Relaxed surfaces of BiSbO3 (Imma)

Miller indices refer to the conventional cell with roughly a = 7.9 Å, b = 7.9 Å, c = 11.2 Å. A slab's termination, or an adsorbate's site, needn't be the most stable one. Unless it was free, the lattice is the bulk crystal's, which may come from another functional.

A (011) slab (8 Bi, 24 O and 8 Sb atoms), relaxed in r2SCAN:
40
Lattice="7.8684 0 0 3.9342 6.9092 0 0 0 25.1235" pbc="T T F"
O 1.526 1.654 7.213
O 6.343 1.654 7.213
O 7.868 4.166 7.295
Bi 3.934 0.271 7.711
Sb 6.039 3.533 7.713
Sb 9.698 3.533 7.713
Bi 7.868 0.293 7.761
O 3.934 2.106 8.732
O 6.317 6.33 8.883
O 9.42 6.33 8.883
O 6.3 3.4 9.663
O 9.437 3.4 9.663
O 7.868 0.706 9.801
Bi 3.934 2.531 10.783
Bi 7.868 2.545 10.811
Sb 6.036 6.182 10.833
Sb 9.701 6.182 10.833
O 2.393 1.165 11.298
O 5.476 1.165 11.298
O 7.868 5.529 11.282
O 3.934 2.1 13.842
O 6.327 6.465 13.825
O 9.41 6.465 13.825
Sb 2.102 1.447 14.291
Sb 5.767 1.447 14.291
Bi 3.934 5.084 14.312
Bi 7.868 5.098 14.341
O 7.868 0.014 15.323
O 5.503 4.229 15.46
O 10.234 4.229 15.46
O 2.383 1.3 16.24
O 5.486 1.3 16.24
O 7.868 5.523 16.391
Bi 3.934 0.449 17.412
Bi 7.868 0.427 17.362
Sb 5.764 4.096 17.411
Sb 9.973 4.096 17.411
O 3.934 3.463 17.828
O 5.46 5.975 17.911
O 10.277 5.975 17.911

A (031) slab (16 Bi, 48 O and 16 Sb atoms), relaxed in r2SCAN:
80
Lattice="7.8684 0 0 3.9342 17.1959 0 0 0 26.1015" pbc="T T F"
Bi 7.868 7.198 7.299
Bi 3.934 7.259 7.282
O 6.342 8.67 7.33
O 9.395 8.67 7.33
O 2.404 5.968 7.976
O 5.464 5.968 7.976
O 7.868 10.967 8.343
Sb 6.043 10.227 8.505
Sb 9.694 10.227 8.505
O 3.934 8.536 8.919
O 7.868 6.804 9.335
Sb 2.108 5.101 9.726
Sb 5.761 5.101 9.726
O 3.934 4.369 9.903
Bi 7.868 13.591 9.902
Bi 3.934 13.565 9.959
O 5.462 15.031 9.963
O 10.275 15.031 9.963
O 6.304 9.354 10.251
O 9.433 9.354 10.251
O 6.323 12.335 10.647
O 9.414 12.335 10.647
O 2.37 6.671 10.89
O 5.498 6.671 10.89
O 7.868 0.126 10.992
Bi 3.934 8.105 10.978
Bi 7.868 8.116 10.978
Sb 5.769 16.58 11.141
Sb 9.968 16.58 11.141
O 7.868 14.868 11.561
O 3.934 13.179 12.002
Sb 6.032 11.452 12.386
Sb 9.705 11.452 12.386
Bi 3.934 2.731 12.477
Bi 7.868 2.694 12.456
O 2.389 4.188 12.545
O 5.479 4.188 12.545
O 7.868 10.671 12.562
O 5.507 15.713 12.893
O 10.23 15.713 12.893
O 1.573 1.483 13.209
O 6.296 1.483 13.209
O 3.934 6.525 13.539
O 6.324 13.008 13.557
O 9.413 13.008 13.557
Bi 3.934 14.502 13.646
Bi 7.868 14.465 13.625
Sb 2.098 5.744 13.716
Sb 5.771 5.744 13.716
O 7.868 4.017 14.099
O 3.934 2.328 14.541
Sb 1.835 0.616 14.961
Sb 6.034 0.616 14.961
Bi 3.934 9.08 15.123
Bi 7.868 9.091 15.124
O 3.934 17.069 15.109
O 6.304 10.525 15.212
O 9.432 10.525 15.212
O 2.388 4.861 15.455
O 5.48 4.861 15.455
O 2.37 7.842 15.851
O 5.499 7.842 15.851
O 1.528 2.165 16.138
O 6.34 2.165 16.138
Bi 7.868 3.63 16.143
Bi 3.934 3.605 16.2
O 7.868 12.827 16.198
Sb 6.042 12.095 16.375
Sb 9.695 12.095 16.375
O 3.934 10.392 16.766
O 7.868 8.66 17.182
Sb 2.108 6.969 17.597
Sb 5.76 6.969 17.597
O 3.934 6.229 17.759
O 6.338 11.228 18.125
O 9.398 11.228 18.125
O 2.408 8.526 18.772
O 5.461 8.526 18.772
Bi 7.868 9.937 18.819
Bi 3.934 9.997 18.802

A (123) slab (16 Bi, 48 O and 16 Sb atoms), relaxed in r2SCAN:
80
Lattice="7.9508 0 0 -3.5757 17.3732 0 0 0 25.9588" pbc="T T F"
Bi 2.021 5.926 7.278
Sb 6.104 6.039 7.312
O -0.365 7.348 7.345
O 4.652 7.391 7.429
O 0.476 4.628 7.809
O 3.497 4.605 7.959
O -1.887 9.81 8.328
Sb 4.287 8.993 8.53
Bi 0.05 9.01 8.588
O 2.009 7.101 9.02
O 6.101 5.576 9.237
Bi 0.078 3.715 9.63
Sb 3.772 3.691 9.658
O 2 2.894 9.792
Bi -1.876 12.191 9.856
Sb 2.216 12.357 9.939
O 3.701 13.649 9.919
O 0.765 13.702 10.017
O 4.527 8.1 10.275
O -0.297 8.038 10.399
O 4.489 10.951 10.453
O -0.364 10.88 10.577
O 0.49 5.345 10.89
O 3.484 5.261 10.853
Sb 2.007 6.61 10.936
O 2.201 16.117 10.884
Bi 6.055 6.807 10.974
Sb 0.414 15.316 11.105
Bi 4.139 15.302 11.171
O -1.896 13.36 11.623
O 2.199 11.913 11.862
Sb -0.094 9.975 12.307
Bi 4.112 9.987 12.272
Bi 5.792 1.111 12.364
Sb 1.911 1.341 12.405
O 3.421 2.613 12.431
O 0.445 2.694 12.49
O -1.886 9.165 12.483
O 0.66 14.445 12.86
O 3.763 14.361 12.991
O 0.622 17.269 12.967
O 3.725 17.185 13.098
O 1.896 5.091 13.475
O -0.435 11.562 13.469
O 4.54 11.644 13.528
Sb -1.901 12.916 13.554
Bi 2.169 13.146 13.595
Sb 0.104 4.282 13.651
Bi 3.848 4.269 13.687
O 5.762 2.343 14.097
O 1.905 0.896 14.336
Bi 0.246 16.328 14.788
Sb 3.971 16.314 14.853
Bi 1.906 7.45 14.985
Sb 5.953 7.646 15.022
O -0.48 8.912 15.069
O 4.476 8.996 15.106
O 2.184 15.513 15.075
O 0.374 3.376 15.382
O 3.472 3.305 15.505
O 0.307 6.219 15.56
O 3.434 6.157 15.684
O 7.196 0.555 15.942
O 4.26 0.607 16.04
Sb 5.745 1.899 16.02
Bi 1.886 2.066 16.103
O -1.99 11.363 16.166
Bi -0.068 10.542 16.329
Sb 4.189 10.566 16.301
O 1.859 8.68 16.722
O 5.952 7.156 16.939
Bi -0.04 5.246 17.371
Sb 3.674 5.264 17.428
O 1.897 4.446 17.63
O 4.464 9.651 17.999
O -0.466 9.629 18.15
O 3.309 6.865 18.53
O 0.375 6.908 18.614
Sb 1.857 8.217 18.647
Bi 5.939 8.331 18.68

A (112) slab (12 Bi, 36 O and 12 Sb atoms), relaxed in r2SCAN:
60
Lattice="7.9508 0 0 0.3178 11.348 0 0 0 26.2431" pbc="T T F"
Bi 2.028 5.548 7.294
Sb 6.114 5.653 7.353
O 0.484 4.162 7.526
O 3.506 4.111 7.67
O 7.597 6.921 7.673
O 4.665 6.949 7.767
O 2.009 2.038 9.083
Sb 3.78 2.846 9.126
Bi 0.085 2.872 9.103
O 6.109 4.777 9.13
Sb 4.297 8.27 9.192
O 6.076 9.112 9.177
O 2.014 6.309 9.253
Bi 8.012 8.266 9.253
O 3.491 4.112 10.64
O 0.495 4.184 10.694
O 4.534 7.011 10.697
O 7.66 6.921 10.806
Sb 2.013 5.409 11.014
Bi 6.061 5.593 11.095
Bi 6.082 11.078 11.202
Sb 2.222 11.282 11.279
O 4.496 9.746 11.492
O 3.417 1.163 11.603
O 7.597 9.651 11.61
O 0.445 1.244 11.662
Sb 0.1 2.529 13.147
O 6.067 7.556 13.082
Bi 4.116 8.406 13.054
Sb 7.861 8.383 13.096
O 2.202 10.42 13.064
O 5.759 0.491 13.179
Bi 3.844 2.505 13.189
O 1.894 3.355 13.161
O 0.364 1.26 14.633
O 4.544 9.748 14.64
O 7.516 9.667 14.581
O 3.465 1.166 14.751
Sb 6.057 10.977 14.964
Bi 2.197 11.181 15.041
Bi 1.9 5.318 15.149
Sb 5.948 5.503 15.229
O 0.3 3.991 15.437
O 3.427 3.9 15.546
O 7.466 6.727 15.549
O 4.469 6.8 15.603
Bi 7.9 2.645 16.99
O 5.947 4.602 16.99
O 1.885 1.799 17.066
Sb 3.664 2.642 17.051
O 1.852 6.134 17.114
Bi 7.876 8.039 17.14
Sb 4.181 8.065 17.117
O 5.952 8.873 17.161
O 3.296 3.963 18.476
O 0.363 3.99 18.57
O 4.454 6.8 18.573
O 7.477 6.749 18.717
Sb 1.847 5.259 18.89
Bi 5.933 5.364 18.949

A (010) slab (12 Bi, 36 O and 12 Sb atoms), relaxed in r2SCAN:
60
Lattice="7.8684 0 0 0 11.1347 0 0 0 26.4441" pbc="T T F"
Bi 0 8.32 7.305
Bi 3.934 8.382 7.305
O 2.407 6.961 7.677
O 5.461 6.961 7.677
O 1.527 9.741 7.677
O 6.341 9.741 7.677
O 0 0.608 9.191
O 3.934 4.959 9.191
Sb 2.108 5.715 9.179
Sb 5.761 5.715 9.179
O 0 7.46 9.192
O 3.934 9.242 9.192
Sb 1.826 10.987 9.179
Sb 6.042 10.987 9.179
O 2.37 6.973 10.674
O 5.498 6.973 10.674
O 1.564 9.729 10.674
O 6.305 9.729 10.674
Bi 3.934 8.345 11.095
Bi 0 8.357 11.095
Bi 0 2.781 11.311
Bi 3.934 2.786 11.311
O 1.549 1.39 11.726
O 6.319 1.39 11.726
O 2.385 4.178 11.726
O 5.483 4.178 11.726
Sb 1.841 0.14 13.222
Sb 6.028 0.14 13.222
O 3.934 1.918 13.222
O 0 3.649 13.222
Sb 2.094 5.427 13.222
Sb 5.775 5.427 13.222
O 3.934 6.222 13.222
O 0 10.48 13.222
O 1.549 1.39 14.718
O 6.319 1.39 14.718
O 2.385 4.178 14.718
O 5.483 4.178 14.718
Bi 0 2.781 15.133
Bi 3.934 2.786 15.133
Bi 3.934 8.345 15.349
Bi 0 8.357 15.349
O 2.37 6.973 15.77
O 5.498 6.973 15.77
O 1.564 9.729 15.77
O 6.305 9.729 15.77
O 0 0.608 17.253
O 3.934 4.959 17.253
Sb 2.108 5.715 17.265
Sb 5.761 5.715 17.265
O 0 7.46 17.252
O 3.934 9.242 17.252
Sb 1.826 10.987 17.265
Sb 6.042 10.987 17.265
O 2.407 6.961 18.767
O 5.461 6.961 18.767
O 1.527 9.741 18.767
O 6.341 9.741 18.767
Bi 0 8.32 19.14
Bi 3.934 8.382 19.14

A (101) slab (8 Bi, 24 O and 8 Sb atoms), relaxed in r2SCAN:
40
Lattice="7.9508 0 0 -3.7395 7.0165 0 0 0 25.1192" pbc="T T F"
O 0.485 2.095 7.18
O 3.516 1.978 7.29
O -1.726 6.492 7.29
Bi 0.091 0.144 7.774
Sb 3.785 0.114 7.786
Bi 2.021 3.361 7.774
Sb -1.834 3.487 7.883
O 6.107 1.766 8.876
O -0.32 4.305 8.876
O 4.665 4.358 8.96
O 3.483 0.295 9.746
O 0.497 0.347 9.825
O 2.033 2.906 9.825
Sb 2.014 1.177 10.784
Bi 6.085 1.294 10.942
Bi 0.086 4.546 10.942
Sb 4.303 4.575 10.907
O 4.554 2.683 11.407
O -1.86 5.244 11.407
O -0.269 2.547 11.465
O 6.081 1.767 13.712
O -0.333 4.327 13.712
O 4.49 4.463 13.654
Sb -0.082 2.435 14.212
Bi 4.135 2.464 14.177
Bi -1.864 5.717 14.177
Sb 2.207 5.833 14.335
O 2.189 4.104 15.294
O 3.724 6.663 15.294
O 0.738 6.715 15.373
O -0.444 2.652 16.159
O 4.542 2.706 16.243
O -1.886 5.244 16.243
Sb 6.055 3.524 17.236
Bi 2.2 3.65 17.345
Sb 0.436 6.896 17.333
Bi 4.131 6.867 17.345
O 5.947 0.519 17.829
O 0.706 5.032 17.829
O 3.736 4.916 17.939

A (233) slab (24 Bi, 72 O and 24 Sb atoms), relaxed in r2SCAN:
120
Lattice="13.6762 0 0 2.0845 13.6602 0 0 0 29.0939" pbc="T T F"
O 0.766 2.984 7.375
Sb 0.965 1.06 7.63
O 12.741 0.728 8.099
Bi 13.591 4.511 8.486
Bi 14.584 11.543 8.48
O 11.787 3.467 8.75
O 2.925 12.091 8.704
O 12.163 10.506 9.172
O 14.903 9.635 9.282
O 1.698 1.156 9.442
Sb 11.479 1.612 9.352
Sb 12.4 8.565 9.413
O 10.522 8.19 9.938
O 0.906 4.008 10.24
Sb 4.157 12.074 10.222
Bi 10.213 5.143 10.324
O 13.964 12.482 10.257
Bi 11.268 11.989 10.409
O 12.257 5.665 10.571
O 9.501 10.862 10.623
O 3.846 10.206 10.72
O 12.663 1.578 10.934
O 7.696 4.14 11.073
Bi 2.121 9.09 11.079
Bi 1.008 2.132 11.164
O 10.41 3.262 11.243
Sb 9.212 9 11.18
O 13.116 8.56 11.251
Sb 7.931 2.212 11.384
O 2.934 12.9 11.57
O 6.053 1.854 11.905
Sb 13.478 5.634 12.121
O 9.58 6.123 12.095
Sb 14.722 12.493 12.087
O 12.202 11.401 12.177
Bi 6.845 5.66 12.274
O 14.91 10.54 12.317
Bi 7.871 12.539 12.258
O 5.058 4.547 12.545
O 9.919 13.061 12.524
O 13.123 3.784 12.698
O 10.38 8.945 12.771
Bi 11.322 2.703 13.049
Bi 12.413 9.494 13.025
O 5.381 11.549 12.968
Sb 4.77 2.693 13.15
O 8.09 10.633 13.114
O 8.646 2.259 13.223
Sb 5.557 9.598 13.191
O 12.216 6.514 13.408
O 3.655 9.237 13.697
Sb 10.318 6.189 13.924
O 7.245 13.489 14.049
O 7.756 5.125 14.07
Bi 3.444 6.17 14.112
Sb 11.11 13.007 14.1
O 10.471 4.246 14.226
Bi 4.514 13.049 14.193
O 5.473 6.746 14.365
O 2.713 11.946 14.463
O 10.79 11.134 14.631
O 5.946 2.674 14.729
O 0.947 5.174 14.868
Bi 8.989 10.032 14.901
Bi 7.974 3.251 14.982
O 3.662 4.295 15.024
O 6.258 9.592 15.045
Sb 2.393 10.074 14.994
Sb 1.101 3.232 15.17
O 7.764 0.184 15.397
O 12.879 2.906 15.686
Sb 6.648 6.728 15.944
O 2.772 7.162 15.87
Sb 7.946 13.483 15.903
Bi 13.773 6.717 16.045
O 5.413 12.448 15.98
O 8.122 11.532 16.125
Bi 14.766 13.587 16.069
O 1.038 0.475 16.323
O 11.972 5.637 16.396
O 6.361 4.874 16.549
O 3.584 10.019 16.57
Bi 4.574 3.76 16.82
Bi 5.632 10.542 16.836
O 12.269 12.541 16.777
O 14.977 11.68 16.917
O 1.838 3.297 16.999
Sb 11.616 3.787 16.973
Sb 12.457 10.588 17.006
O 5.366 7.567 17.189
O 10.569 10.18 17.524
Sb 3.487 7.209 17.71
O 11.979 0.861 17.843
Sb 2.207 0.421 17.914
O 1.009 6.159 17.851
Bi 10.41 7.289 17.93
Bi 9.297 0.331 18.015
O 3.722 5.28 18.021
O 12.432 7.843 18.16
O 9.657 12.875 18.373
O 12.838 3.756 18.523
O 4.002 12.219 18.471
Bi 2.235 11.091 18.685
Bi 1.205 4.278 18.77
O 13.215 10.599 18.837
O 10.513 5.412 18.854
Sb 9.346 11.007 18.872
O 0.897 1.23 19.156
Sb 12.695 0.856 19.681
Sb 13.616 7.809 19.742
O 9.721 8.264 19.652
O 12.277 13.446 19.812
O 15.016 12.575 19.922
O 13.308 5.954 20.344
O 10.578 10.989 20.39
Bi 11.504 4.91 20.608
Bi 12.595 11.538 20.614
O 12.354 8.692 20.995
Sb 10.453 8.361 21.464
O 10.653 6.437 21.719

A (141) slab (24 Bi, 72 O and 24 Sb atoms), relaxed in r2SCAN:
120
Lattice="13.6343 0 0 -2.2647 13.4874 0 0 0 29.2735" pbc="T T F"
O 1.921 0.689 7.359
Bi 2.15 2.75 7.602
O 0.114 3.005 8.048
Bi -0.109 5.725 8.516
Sb -1.14 12.789 8.457
O 1.933 5.137 8.738
O 13.036 0.222 8.785
O 11.114 6.721 9.213
Sb 12.6 2.07 9.361
O 2.953 2.573 9.503
O 0.243 7.575 9.471
Bi 11.387 8.817 9.457
O 9.347 9.114 9.928
O -0.249 13.234 10.132
O -0.783 4.68 10.18
Sb 3.167 5.135 10.286
Sb 10.255 5.369 10.377
Bi 9.078 11.894 10.378
O 11.11 11.329 10.637
O 8.591 6.385 10.685
O 0.16 2.133 10.928
O 2.754 6.985 10.868
O 6.53 12.879 11.143
Bi 2.173 1.564 11.167
Sb 1.114 8.038 11.182
Sb 8.158 8.238 11.231
O 11.561 0.242 11.436
Bi 9.096 1.463 11.441
O 12.097 8.734 11.403
O 1.98 4.237 11.58
O 7.054 1.771 11.916
O 8.373 10.831 12.043
Bi -0.035 4.622 12.147
O 11.132 5.836 12.08
Sb -1.309 11.378 12.2
Bi 6.816 4.51 12.342
O 0.217 6.717 12.343
Sb 5.708 11.507 12.286
O 8.85 3.955 12.62
O 4.04 12.515 12.666
O 9.337 8.273 12.812
O -1.756 13.236 12.79
O 4.306 5.483 13.063
Bi 11.365 7.701 13.073
Sb 12.429 0.712 13.153
Sb 5.884 0.886 13.224
O 7.059 6.367 13.346
Bi 4.545 7.583 13.263
O 9.797 1.354 13.397
O 11.13 10.444 13.474
O 2.517 7.909 13.792
O 6.116 3.476 14.03
Bi 9.096 10.725 14.006
O 6.601 11.933 13.994
Sb 10.039 3.996 14.194
Sb 3.457 4.137 14.226
Bi 2.298 10.733 14.217
O 9.334 12.816 14.276
O 1.744 5.136 14.515
O 4.31 10.098 14.473
O 7.06 0.907 14.8
O 9.626 5.869 14.759
Sb 7.912 6.868 15.047
O -0.229 11.676 14.998
Bi 9.071 0.272 15.057
Sb 1.331 7.009 15.079
O 5.253 7.529 15.244
Bi 2.273 0.28 15.268
O 2.504 12.559 15.279
O 8.853 3.096 15.482
O 0.24 0.561 15.8
O 4.311 4.638 15.927
O 1.573 9.651 15.877
Bi 6.825 3.422 16.011
Sb 5.486 10.119 16.049
Sb -1.059 10.293 16.121
Bi 0.005 3.304 16.2
O 7.063 5.522 16.21
O 2.033 2.732 16.461
O 10.861 11.257 16.484
O 5.065 11.977 16.607
O 2.52 7.05 16.653
O 11.153 4.288 16.931
Bi 4.553 6.495 16.932
Sb 3.397 12.985 16.987
Bi 11.404 6.383 17.126
Sb 10.414 13.114 17.073
O 2.996 0.174 17.231
O 0.238 5.169 17.193
O 4.316 9.234 17.358
O 9.39 6.768 17.694
Bi 2.274 9.541 17.832
O -0.192 10.762 17.838
O 12.907 2.271 17.871
Sb 3.212 2.767 18.043
Sb 10.256 2.967 18.092
Bi 9.197 9.441 18.107
O 2.575 11.613 18.131
O 11.21 8.871 18.345
O 8.616 4.02 18.406
O 2.779 4.62 18.588
O -2.005 13.163 18.636
Sb 1.114 5.635 18.897
Bi 0.027 12.598 18.896
Sb 8.203 5.87 18.988
O 12.152 6.325 19.094
O 9.354 11.259 19.142
O 2.022 1.891 19.346
Bi -0.017 2.188 19.817
O 11.127 3.43 19.802
O 8.416 8.432 19.77
Sb -1.23 8.934 19.913
O 0.255 4.284 20.061
O 9.436 5.868 20.535
O -1.667 10.783 20.489
Bi 11.478 5.28 20.758
Sb 10.245 11.703 20.817
O 11.256 8 21.226
Bi 9.22 8.255 21.672
O 9.448 10.316 21.914

A (114) slab (20 Bi, 60 O and 20 Sb atoms), relaxed in r2SCAN:
100
Lattice="11.3524 0 0 5.2311 12.6362 0 0 0 29.3752" pbc="T T F"
O 9.878 6.032 7.364
Sb 11.13 7.544 7.422
O 9.81 8.806 8.176
O 12.534 9.612 8.305
Sb 8.622 5.099 8.528
Bi 11.121 11.141 8.569
O 7.672 6.735 9.109
O 12.018 6.929 9.084
O 12.561 12.439 9.379
Bi 13.855 8.752 9.662
O 4.476 0.736 9.801
Sb 5.743 2.262 9.849
Bi 8.448 8.583 9.79
O 9.891 4.863 10.024
O 14.658 10.603 10.243
O 10.397 10.49 10.43
O 4.445 3.564 10.59
O 7.174 4.457 10.757
Sb 13.839 12.264 10.839
Bi 5.779 5.997 10.943
Bi 11.196 6.258 10.929
Sb 8.402 12.572 11.065
O 9.829 7.812 11.152
O 12.553 8.632 11.309
O 6.635 1.754 11.538
O 2.308 1.627 11.582
O 7.119 7.372 11.857
Bi 8.549 3.676 12.123
Sb 11.316 9.96 12.097
Bi 3.123 3.47 12.232
O 4.165 8.341 12.217
O 12.593 11.495 12.2
Sb 5.441 9.87 12.331
O 9.679 12.379 12.56
O 5.009 5.353 12.82
O 9.293 5.559 12.77
O 15.54 11.185 13.1
O 6.952 12.026 13.27
Bi 5.846 1.108 13.397
Sb 8.385 7.211 13.364
Bi 11.707 0.96 13.483
Sb 14.253 7.515 13.514
O 4.466 2.678 13.609
O 7.181 3.533 13.745
O 6.305 9.318 14.025
O 13.386 9.193 14.085
O 1.732 2.308 14.363
Sb 5.88 4.805 14.505
O 7.125 6.358 14.645
Bi 8.297 11.208 14.65
O 10.127 3.268 14.73
Bi 14.185 11.054 14.726
Sb 11.372 4.82 14.87
O 4.166 7.317 15.012
O 3.865 0.432 15.29
O 10.946 0.307 15.35
O 10.07 6.092 15.63
O 12.786 6.948 15.766
Sb 2.998 2.111 15.861
Bi 5.544 8.666 15.893
Sb 8.866 2.415 16.011
Bi 11.405 8.518 15.978
O 15.531 10.236 16.105
O 6.943 11.077 16.275
O 7.958 4.067 16.605
O 12.242 4.273 16.555
O 12.803 9.883 16.815
Sb 5.688 12.392 17.044
Bi 2.776 6.156 17.144
O 1.734 1.285 17.158
O 9.889 10.767 17.175
Bi 8.702 5.95 17.252
Sb 11.166 12.302 17.279
O 10.132 2.253 17.518
O 10.616 7.872 17.837
O 3.591 7.999 17.793
O 4.698 0.993 18.066
O 7.422 1.814 18.223
Sb 14.081 9.69 18.31
Bi 6.055 3.368 18.446
Bi 11.472 3.628 18.432
Sb 8.643 9.998 18.537
O 10.077 5.169 18.618
O 12.806 6.062 18.786
O 12.086 11.772 18.945
O 7.824 11.659 19.132
O 7.36 4.762 19.351
Sb 11.508 7.364 19.526
Bi 8.803 1.042 19.585
O 12.775 8.89 19.574
Bi 3.396 0.874 19.713
O 9.922 9.823 19.996
O 5.233 2.696 20.292
O 9.58 2.891 20.266
Sb 8.629 4.527 20.847
Bi 11.361 11.121 20.806
O 4.717 0.014 21.071
O 7.441 0.819 21.199
Sb 6.121 2.082 21.953
O 7.373 3.593 22.011

A (013) slab (16 Bi, 48 O and 16 Sb atoms), relaxed in r2SCAN:
80
Lattice="7.8684 0 0 3.9342 13.4784 0 0 0 30.8587" pbc="T T F"
O 3.934 7.087 7.287
Sb 2.106 6.811 7.919
Sb 5.763 6.811 7.919
O 2.38 4.932 8.458
O 5.489 4.932 8.458
O 7.868 6.125 9.517
Bi 7.868 4.023 9.565
Bi 3.934 4.052 9.593
O 2.375 7.728 9.65
O 5.493 7.728 9.65
O 7.868 1.279 10.7
O 1.546 3.887 11.023
O 6.322 3.887 11.023
Bi 7.868 7.548 11.041
O 3.934 5.448 11.149
Bi 3.934 7.527 11.068
Sb 1.831 0.948 11.379
Sb 6.037 0.948 11.379
O 5.463 12.54 11.864
O 10.274 12.54 11.864
O 6.331 6.629 12.19
O 9.406 6.629 12.19
Sb 1.829 4.767 12.765
Sb 6.039 4.767 12.765
O 3.934 0.216 12.963
Bi 3.934 11.623 13.003
Bi 7.868 11.603 12.956
O 1.565 1.777 13.148
O 6.303 1.777 13.148
O 7.868 4.436 13.497
O 7.868 8.734 13.973
O 6.322 11.408 14.397
O 9.415 11.408 14.397
Bi 3.934 1.578 14.559
Bi 7.868 1.591 14.568
O 3.934 12.97 14.586
Sb 6.04 8.391 14.683
Sb 9.697 8.391 14.683
O 6.326 6.51 15.198
O 9.411 6.51 15.198
O 2.391 0.623 15.661
O 5.477 0.623 15.661
Sb 6.04 12.221 16.175
Sb 9.697 12.221 16.175
Bi 3.934 5.542 16.291
Bi 7.868 5.556 16.299
O 3.934 7.642 16.273
O 6.322 9.204 16.461
O 9.415 9.204 16.461
O 7.868 11.878 16.885
O 3.934 2.697 17.362
O 2.369 5.356 17.71
O 5.5 5.356 17.71
O 7.868 6.917 17.896
Bi 3.934 8.988 17.855
Bi 7.868 9.009 17.903
Sb 2.105 2.367 18.094
Sb 5.764 2.367 18.094
O 2.396 0.505 18.669
O 5.472 0.505 18.669
O 2.405 8.072 18.995
O 5.463 8.072 18.995
Sb 2.103 6.185 19.48
Sb 5.765 6.185 19.48
O 7.868 1.685 19.709
O 2.388 3.246 19.836
O 5.48 3.246 19.836
Bi 3.934 13.085 19.79
Bi 7.868 13.064 19.818
O 3.934 5.854 20.158
O 5.493 12.883 21.208
O 10.244 12.883 21.208
O 3.934 1.008 21.342
Bi 3.934 3.111 21.294
Bi 7.868 3.081 21.265
O 1.555 2.201 22.401
O 6.314 2.201 22.401
Sb 1.828 0.323 22.939
Sb 6.04 0.323 22.939
O 7.868 0.046 23.572

A (125) slab (24 Bi, 72 O and 24 Sb atoms), relaxed in r2SCAN:
120
Lattice="13.6762 0 0 2.5435 13.8085 0 0 0 28.8595" pbc="T T F"
O 5.005 5.278 7.338
Sb 6.877 4.71 7.495
O 7.551 6.512 7.942
Sb 3.672 6.288 8.344
Bi 10.211 6.25 8.388
O 9.327 4.346 8.454
O 4.834 7.856 8.66
O 11.725 8.594 9.215
O 6.647 3.958 9.315
O 11.953 5.561 9.332
Bi 6.837 7.947 9.335
Sb 13.63 8.051 9.366
O 14.314 9.856 9.789
O 3.931 5.297 10.036
Bi 9.028 3.061 10.061
O 9.331 6.992 10.146
Bi 3.445 9.644 10.212
O 2.536 7.76 10.345
Sb 10.481 9.693 10.303
O 11.695 11.223 10.547
O 11.046 3.118 10.645
O 6.641 6.635 10.947
Sb 12.273 4.589 10.988
Bi 5.714 4.775 11.045
O 4.983 12.108 11.105
O 13.504 7.342 11.208
O 5.216 9.067 11.244
Bi 13.712 11.313 11.189
Sb 6.868 11.549 11.319
O 8.426 4.486 11.483
O 7.573 13.345 11.72
Bi 2.322 6.439 11.944
Sb 9.184 6.247 11.971
O 10.802 8.738 12
O 2.525 10.406 11.973
Bi 10.305 13.08 12.139
O 11.091 5.679 12.175
Sb 3.723 13.211 12.156
O 9.396 11.2 12.291
O 2.407 0.922 12.426
O 4.343 6.568 12.6
O 13.51 10.035 12.825
O 9.292 1.821 12.904
Sb 5.528 8.108 12.944
Bi 12.606 8.145 12.954
Bi 4.408 0.992 13.127
Sb 11.202 1.282 13.097
O 12.09 12.503 13.129
O 6.694 10.861 13.159
O 1.671 7.901 13.349
O 11.927 3.063 13.537
Sb 2.347 9.696 13.804
O 6.88 0.046 13.906
Bi 9.189 9.917 13.938
O 3.995 12.268 13.871
Bi 1.051 2.789 13.971
Sb 8.054 2.897 14.037
O 4.259 9.175 14.046
O 13.779 0.926 14.107
O 9.264 4.43 14.311
O 11.22 10.026 14.548
O 2.549 5.28 14.814
Sb 12.43 11.559 14.822
O 6.705 13.53 14.752
Bi 11.295 4.539 14.921
Bi 5.757 11.666 14.889
O 11.061 0.601 14.953
O 2.813 2.188 14.988
Sb 4.461 4.76 15.055
O 8.557 11.392 15.323
O 5.137 6.554 15.51
O 8.394 1.952 15.731
O 13.79 3.595 15.7
Bi 16.076 13.464 15.733
Sb 9.282 13.174 15.763
Sb 1.279 6.348 15.916
Bi 7.877 6.311 15.906
O 6.974 4.421 16.034
O 11.192 12.635 15.955
O 2.465 7.888 16.26
O 4.401 13.533 16.434
O 11.088 3.256 16.569
Sb 3.085 1.245 16.703
Bi 10.179 1.376 16.721
O 9.393 8.777 16.684
O 4.283 4.05 16.886
O 9.682 5.718 16.86
Bi 4.485 8.017 16.915
Sb 11.3 8.209 16.888
O 12.911 1.111 17.14
O 12.058 9.97 17.376
Sb 13.616 2.907 17.54
O 1.592 5.389 17.616
Bi 6.772 3.143 17.671
O 6.98 7.114 17.652
O 1.825 2.348 17.755
Bi 14.77 9.681 17.815
O 13.843 7.821 17.913
Sb 8.211 9.867 17.871
O 9.438 11.338 18.215
O 8.789 3.233 18.313
O 4.272 6.696 18.515
Bi 3.362 4.812 18.647
Sb 10.002 4.762 18.556
O 11.153 7.464 18.713
O 2.877 9.159 18.824
Bi 11.456 11.394 18.799
O 6.17 4.6 19.071
Sb 6.854 6.405 19.493
Bi 13.647 6.509 19.525
O 8.531 8.895 19.527
O 13.837 10.497 19.545
O 8.759 5.862 19.644
O 1.974 6.6 20.2
O 11.157 10.11 20.406
Sb 3.136 8.168 20.515
Bi 10.273 8.206 20.471
O 12.933 7.944 20.917
Sb 13.607 9.746 21.364
O 1.803 9.178 21.521
